Relaxed surfaces of SrIrO3 (Pnma)

Miller indices refer to the conventional cell with roughly a = 5.7 Å, b = 7.9 Å, c = 5.6 Å. A slab's termination, or an adsorbate's site, needn't be the most stable one. Unless it was free, the lattice is the bulk crystal's, which may come from another functional.

A (211) slab (20 Ir, 60 O and 20 Sr atoms, net moment 16.6 μB), relaxed in r2SCAN with the first 38 atoms held:
100
Lattice="9.6581 0 0 3.2091 10.6899 0 0 0 28.2249" pbc="T T F"
Sr 11.281 5.414 12.104
O 7.616 8.11 12.093
O 10.568 3.092 12.294
O 6.187 5.657 12.421
O 4.583 0.238 12.541
O 2.787 7.864 12.493
Sr 3.227 10.536 12.467
O 5.739 2.846 12.694
Ir 6.434 0.954 12.898
Ir 8.038 6.299 12.898
O 10.337 9.751 13.101
O 8.284 1.669 13.254
Sr 3.191 2.062 13.328
O 3.632 4.734 13.302
O 9.889 6.941 13.374
O 5.508 9.506 13.501
O 8.461 4.488 13.702
Sr 4.796 7.184 13.691
Ir 9.65 2.894 14.089
Ir 11.255 8.239 14.089
O 1.182 1.301 14.476
Sr 8.056 9.295 14.488
O 7.344 6.973 14.677
O 2.963 9.538 14.804
O 6.011 1.055 14.877
Sr 6.452 3.727 14.85
O 1.358 4.12 14.924
O 2.515 6.727 15.078
Ir 3.209 4.835 15.281
Ir 4.814 10.18 15.281
O 3.904 2.943 15.485
O 5.06 5.551 15.638
Sr 9.625 5.943 15.712
O 10.065 8.615 15.686
O 3.455 0.132 15.758
O 8.733 2.697 15.885
Sr 8.02 0.375 16.074
O 5.236 8.369 16.086
Sr 10.083 2.553 7.642
O 5.193 3.099 7.579
O 6.295 5.475 7.656
O 9.373 0.181 7.839
Ir 6.909 3.781 7.794
O 8.745 4.47 8.153
O 7.488 2.017 8.344
Sr 3.837 4.978 8.528
O 2.454 1.684 8.759
O 8.891 7.159 8.805
O 4.06 7.511 8.801
Ir 10.002 5.73 9.002
Sr 4.925 9.931 8.958
Ir 8.25 0.467 9.283
O 1.524 4.174 9.424
Sr 4.898 1.519 9.489
Sr 6.681 6.667 9.887
O 9.616 2.011 9.985
O 7.294 9.801 9.976
O 11.175 6.967 10.056
O 5.889 4.154 10.192
O 12.341 9.64 10.257
Ir 1.767 2.379 10.476
Ir 3.301 7.698 10.524
O 6.983 0.779 10.837
O 3.808 5.78 10.817
Sr 9.624 8.793 10.787
O 3.565 3.032 10.986
O 5.166 8.35 11.005
O 8.628 5.676 11.234
Sr 8.01 3.311 11.27
O 2.036 0.611 11.361
Ir 4.851 4.345 11.75
Ir 6.444 9.693 11.723
Ir 4.78 1.445 16.503
Ir 6.349 6.764 16.551
O 7.569 5.175 16.828
Sr 1.522 2.473 16.897
Sr 2.977 8.17 16.907
O 0.898 0.017 16.992
O 6.188 2.775 17.127
O 2.698 4.75 17.299
O 8.784 10.535 17.378
O 7.549 8.009 17.613
Ir 7.991 3.455 17.755
O 3.651 1.81 18.061
O 9.794 4.338 18.093
Ir 9.301 8.84 18.078
O 11.1 9.586 18.208
Sr 6.271 10.072 18.198
Ir 11.079 5.731 18.423
O 5.353 6.481 18.387
Sr 4.768 4.056 18.509
O 8.468 1.716 18.657
O 9.781 7.131 18.829
O 2.771 6.869 19.025
O 7.144 4.141 19.329
Ir 8.839 0.073 19.395
Sr 7.51 6.491 19.576
Ir 4.342 7.801 19.554
O 5.929 8.47 20.114
O 3.272 9.353 20.163
